Relaxed structures from a DFT study of Al(CH3CH(CH2)CH3)Cl2 adsorbed on Al/Co-terminated CoAl(110)

They can include metastable forms and reference structures, such as a clean host or a free molecule. Learned potentials proposed many of the starting structures, and made any amorphous part.

A slab (Al33C4Cl2Co32H9), relaxed in rev-vdW-DF2 with the first 32 atoms held:
80
Lattice="9.8332 0 0 -3.2777 9.2708 0 0 0 25" pbc="T T F"
Al 0 0 6
Co 2.458 0 6
Al 4.917 0 6
Co 7.375 0 6
Co -0.819 2.318 6
Al 1.639 2.318 6
Co 4.097 2.318 6
Al 6.555 2.318 6
Al -1.639 4.635 6
Co 0.819 4.635 6
Al 3.278 4.635 6
Co 5.736 4.635 6
Co -2.458 6.953 6
Al 0 6.953 6
Co 2.458 6.953 6
Al 4.917 6.953 6
Co 0.819 1.159 8.007
Al 3.278 1.159 8.007
Co 5.736 1.159 8.007
Al 8.194 1.159 8.007
Al 0 3.477 8.007
Co 2.458 3.477 8.007
Al 4.917 3.477 8.007
Co 7.375 3.477 8.007
Co -0.819 5.794 8.007
Al 1.639 5.794 8.007
Co 4.097 5.794 8.007
Al 6.555 5.794 8.007
Al -1.639 8.112 8.007
Co 0.819 8.112 8.007
Al 3.278 8.112 8.007
Co 5.736 8.112 8.007
Al 0.003 0.002 10.037
Co 2.452 0.005 10.019
Co 7.375 0.003 9.999
Co -0.815 2.305 10.012
Al 1.617 2.313 10.02
Co 4.097 2.318 9.987
Al 6.553 2.31 10.038
Al -1.638 4.639 10.007
Co 0.831 4.637 9.99
Al 3.289 4.648 9.997
Co 5.742 4.63 9.995
Al 4.924 6.943 10.019
Co -2.458 6.954 9.987
Al 0.005 6.953 10.041
Co 2.45 6.954 10.005
Al 1.643 9.267 10.012
Co 2.471 3.486 11.931
Co 7.392 3.495 11.942
Co -0.843 5.778 11.946
Co 5.759 8.095 11.942
Co 5.752 1.062 11.998
Al 3.245 1.223 12.003
Co 4.101 5.754 11.956
Co 0.901 8.131 12.005
Co 0.815 1.146 12.078
Al 8.174 1.162 12.107
Al 4.93 3.449 12.086
Al 0.001 3.514 12.069
Al 1.624 5.778 12.136
Al 6.55 5.789 12.143
Al 3.364 8.037 12.074
Al -1.615 8.075 12.074
Cl 4.516 0.315 13.842
Al 2.154 3.059 14.122
Cl 0.88 1.211 14.509
H 3.833 5.356 14.491
H 5.168 3.309 15.092
H 6.008 4.81 15.542
C 3.828 4.986 15.549
C 2.6 4.084 15.75
C 5.119 4.195 15.752
H 1.695 4.693 15.944
H 2.885 6.828 16.242
H 4.666 6.877 16.244
C 3.792 6.234 16.434
H 2.728 3.428 16.628
H 5.19 3.831 16.79
H 3.795 5.957 17.501

A slab (Al33C4Cl2Co32H9), relaxed in rev-vdW-DF2 with the first 32 atoms held:
80
Lattice="9.8332 0 0 -3.2777 9.2708 0 0 0 25" pbc="T T F"
Al 0 0 6
Co 2.458 0 6
Al 4.917 0 6
Co 7.375 0 6
Co -0.819 2.318 6
Al 1.639 2.318 6
Co 4.097 2.318 6
Al 6.555 2.318 6
Al -1.639 4.635 6
Co 0.819 4.635 6
Al 3.278 4.635 6
Co 5.736 4.635 6
Co -2.458 6.953 6
Al 0 6.953 6
Co 2.458 6.953 6
Al 4.917 6.953 6
Co 0.819 1.159 8.007
Al 3.278 1.159 8.007
Co 5.736 1.159 8.007
Al 8.194 1.159 8.007
Al 0 3.477 8.007
Co 2.458 3.477 8.007
Al 4.917 3.477 8.007
Co 7.375 3.477 8.007
Co -0.819 5.794 8.007
Al 1.639 5.794 8.007
Co 4.097 5.794 8.007
Al 6.555 5.794 8.007
Al -1.639 8.112 8.007
Co 0.819 8.112 8.007
Al 3.278 8.112 8.007
Co 5.736 8.112 8.007
Co -0.809 2.322 9.986
Al 1.646 2.324 10.012
Co 4.117 2.319 9.999
Al 6.571 2.337 9.997
Co 0.81 4.641 9.992
Al 3.276 4.625 10.01
Co 5.73 4.629 10.01
Al 8.19 4.636 10.015
Al 4.92 6.945 10.025
Co 2.438 6.952 10.002
Co 7.368 6.956 10.009
Al -3.276 9.269 10.021
Co -0.807 9.261 10.015
Al 1.628 9.256 10.024
Co 4.108 9.268 9.976
Al -0.003 6.956 10.057
Co 0.836 1.163 11.931
Co 5.778 1.154 11.898
Co 2.471 3.484 11.936
Co 7.375 3.482 11.94
Co 4.082 5.747 11.932
Co -0.846 5.765 11.951
Al 3.303 8.101 12.015
Co 5.74 8.114 11.989
Al 3.292 1.2 12.09
Al 8.196 1.179 12.075
Al 0.01 3.466 12.144
Al 1.628 5.771 12.114
Al 6.532 5.772 12.144
Al -1.644 8.108 12.106
Co 0.843 8.13 12.097
Al 4.922 3.421 12.335
H 5.202 8.449 13.919
Al 5.761 0.86 14.234
Cl 0.887 8.412 14.45
H 3.466 6.975 14.994
Cl 4.795 2.676 15.107
C 5.028 8.512 15.063
H 5.112 6.334 15.226
H 0.328 0.377 15.263
H 7.927 1.363 15.343
C 7.362 0.409 15.352
H -2.742 7.882 15.42
C 4.438 7.167 15.478
C 6.423 8.727 15.654
H 6.976 0.3 16.385
H 4.271 7.154 16.568
H 6.358 8.818 16.751

A slab (Al33C4Cl2Co32H9), relaxed in rev-vdW-DF2 with the first 32 atoms held:
80
Lattice="9.8332 0 0 -3.2777 9.2708 0 0 0 25" pbc="T T F"
Al 0 0 6
Co 2.458 0 6
Al 4.917 0 6
Co 7.375 0 6
Co -0.819 2.318 6
Al 1.639 2.318 6
Co 4.097 2.318 6
Al 6.555 2.318 6
Al -1.639 4.635 6
Co 0.819 4.635 6
Al 3.278 4.635 6
Co 5.736 4.635 6
Co -2.458 6.953 6
Al 0 6.953 6
Co 2.458 6.953 6
Al 4.917 6.953 6
Co 0.819 1.159 8.007
Al 3.278 1.159 8.007
Co 5.736 1.159 8.007
Al 8.194 1.159 8.007
Al 0 3.477 8.007
Co 2.458 3.477 8.007
Al 4.917 3.477 8.007
Co 7.375 3.477 8.007
Co -0.819 5.794 8.007
Al 1.639 5.794 8.007
Co 4.097 5.794 8.007
Al 6.555 5.794 8.007
Al -1.639 8.112 8.007
Co 0.819 8.112 8.007
Al 3.278 8.112 8.007
Co 5.736 8.112 8.007
Co 2.456 0.01 9.991
Al 4.915 0.004 10.04
Co -0.818 2.318 9.987
Al 1.647 2.333 9.997
Co 4.101 2.31 10.004
Al 6.551 2.321 10.011
Co 0.812 4.64 9.995
Al 3.265 4.64 10.019
Co 5.739 4.636 9.999
Al 8.188 4.631 10.039
Al 0.002 6.955 10.007
Co 2.459 6.954 9.987
Al 4.918 6.956 10.037
Co 7.362 6.954 10.014
Al 6.559 9.248 10.02
Co 4.104 9.265 10.017
Co 0.824 1.174 11.932
Co -0.809 5.819 11.944
Co 4.072 5.811 11.942
Co 0.81 8.085 11.945
Al 8.262 1.149 11.994
Co 5.725 1.243 12
Co 2.417 3.469 11.956
Co 7.276 3.46 12
Al 3.266 1.14 12.133
Al -0.032 3.483 12.089
Al 4.815 3.533 12.072
Al 1.633 5.788 12.15
Al 6.564 5.778 12.107
Al -1.607 8.129 12.079
Al 3.233 8.123 12.074
Co 5.722 8.106 12.077
Cl 6.984 2.033 13.839
Al 0.475 0.779 14.124
H 2.133 3.099 14.505
Cl 5.789 8.179 14.509
H 3.478 1.063 15.118
H 4.298 2.571 15.585
C 2.117 2.728 15.562
C 0.891 1.82 15.749
C 3.413 1.946 15.779
H -0.02 2.426 15.924
H 1.158 4.564 16.25
H 2.938 4.622 16.273
C 2.065 3.973 16.451
H 1.008 1.173 16.635
H 3.474 1.58 16.818
H 2.058 3.693 17.517

A slab (Al33C4Cl2Co32H9), relaxed in rev-vdW-DF2 with the first 32 atoms held:
80
Lattice="9.8332 0 0 -3.2777 9.2708 0 0 0 25" pbc="T T F"
Al 0 0 6
Co 2.458 0 6
Al 4.917 0 6
Co 7.375 0 6
Co -0.819 2.318 6
Al 1.639 2.318 6
Co 4.097 2.318 6
Al 6.555 2.318 6
Al -1.639 4.635 6
Co 0.819 4.635 6
Al 3.278 4.635 6
Co 5.736 4.635 6
Co -2.458 6.953 6
Al 0 6.953 6
Co 2.458 6.953 6
Al 4.917 6.953 6
Co 0.819 1.159 8.007
Al 3.278 1.159 8.007
Co 5.736 1.159 8.007
Al 8.194 1.159 8.007
Al 0 3.477 8.007
Co 2.458 3.477 8.007
Al 4.917 3.477 8.007
Co 7.375 3.477 8.007
Co -0.819 5.794 8.007
Al 1.639 5.794 8.007
Co 4.097 5.794 8.007
Al 6.555 5.794 8.007
Al -1.639 8.112 8.007
Co 0.819 8.112 8.007
Al 3.278 8.112 8.007
Co 5.736 8.112 8.007
Al 0.012 0.015 9.996
Al 4.916 0.004 10.005
Co 7.388 0.01 10.002
Al 1.634 2.314 10.019
Co 4.089 2.324 9.995
Al 6.554 2.317 10.016
Co 9.007 2.31 10.015
Al -1.636 4.63 10.011
Co 0.826 4.627 9.995
Co 5.718 4.646 10.016
Al -0.001 6.948 10.006
Co 2.468 6.943 10.008
Al 4.912 6.943 10.032
Co -2.456 6.954 9.981
Co -0.817 9.269 9.995
Al 3.279 4.639 10.053
Co 0.804 1.149 11.942
Co 5.726 1.163 11.927
Co 2.443 3.451 11.949
Co 7.379 3.461 11.932
Co -0.803 5.781 11.927
Co 0.824 8.101 11.919
Co 5.772 8.133 11.912
Al 3.271 1.142 12.13
Al 4.921 3.464 12.12
Al 1.624 5.786 12.101
Co 4.127 5.806 12.085
Al 6.604 5.805 12.094
Al -1.641 8.096 12.134
Al 3.279 8.143 12.055
Al -0.014 3.46 12.154
Al 8.178 1.122 12.357
Al 5.553 7.969 14.241
Cl 3.942 6.24 14.408
H -1.184 7.942 14.433
Cl 7.75 0.611 14.891
H 1.025 0.842 15.037
H 6.991 6.336 15.526
C -1.55 8.084 15.484
C 6.899 7.437 15.597
C 1.687 0.317 15.746
H 2.69 0.766 15.662
H -0.445 6.314 16.125
H 0.493 7.828 16.219
C -0.507 7.387 16.362
H 6.467 7.646 16.594
H 1.309 0.522 16.762
H -0.775 7.484 17.427

A slab (Al33C4Cl2Co32H9), relaxed in rev-vdW-DF2 with the first 32 atoms held:
80
Lattice="9.8332 0 0 -3.2777 9.2708 0 0 0 25" pbc="T T F"
Al 0 0 6
Co 2.458 0 6
Al 4.917 0 6
Co 7.375 0 6
Co -0.819 2.318 6
Al 1.639 2.318 6
Co 4.097 2.318 6
Al 6.555 2.318 6
Al -1.639 4.635 6
Co 0.819 4.635 6
Al 3.278 4.635 6
Co 5.736 4.635 6
Co -2.458 6.953 6
Al 0 6.953 6
Co 2.458 6.953 6
Al 4.917 6.953 6
Co 0.819 1.159 8.007
Al 3.278 1.159 8.007
Co 5.736 1.159 8.007
Al 8.194 1.159 8.007
Al 0 3.477 8.007
Co 2.458 3.477 8.007
Al 4.917 3.477 8.007
Co 7.375 3.477 8.007
Co -0.819 5.794 8.007
Al 1.639 5.794 8.007
Co 4.097 5.794 8.007
Al 6.555 5.794 8.007
Al -1.639 8.112 8.007
Co 0.819 8.112 8.007
Al 3.278 8.112 8.007
Co 5.736 8.112 8.007
Co 2.451 0.008 10.004
Al 4.918 0.006 10.014
Co -0.812 2.311 9.988
Al 1.646 2.319 10.025
Co 4.101 2.322 10.001
Al 6.551 2.309 10.012
Al -1.632 4.643 10.041
Al 3.287 4.64 10.007
Co 5.745 4.622 9.995
Co 0.81 4.654 10.004
Co -2.448 6.942 10.013
Al 4.912 6.945 10.01
Al -0.003 6.955 10.043
Co 2.452 6.959 9.99
Co 4.095 9.263 9.988
Al 6.552 9.269 10.018
Co 5.736 1.155 11.946
Co 2.495 3.504 11.928
Co 4.1 5.782 11.938
Co 0.838 8.143 11.935
Co 5.735 8.086 11.924
Co 0.82 1.144 11.988
Al 0.032 3.46 12.039
Co 7.408 3.457 11.959
Al 3.291 1.183 12.135
Al 8.174 1.152 12.081
Co -0.793 5.795 12.08
Al 1.675 5.805 12.112
Al 6.526 5.761 12.105
Al -1.647 8.121 12.082
Al 3.288 8.102 12.141
Al 4.957 3.478 12.212
H 0.415 1.405 13.819
Al 8.048 3.856 14.257
Cl -1.014 6.095 14.382
H 0.715 3.715 14.914
H 8.052 0.825 14.969
C 0.271 1.598 14.962
C -0.144 3.052 15.133
H 2.412 1.962 15.188
H 6.029 8.847 15.209
H 1.938 0.249 15.395
C 9.034 0.62 15.43
Cl 6.296 3.864 15.538
C 1.633 1.291 15.584
H -0.385 3.218 16.203
H 8.9 0.717 16.521
H 1.585 1.441 16.674
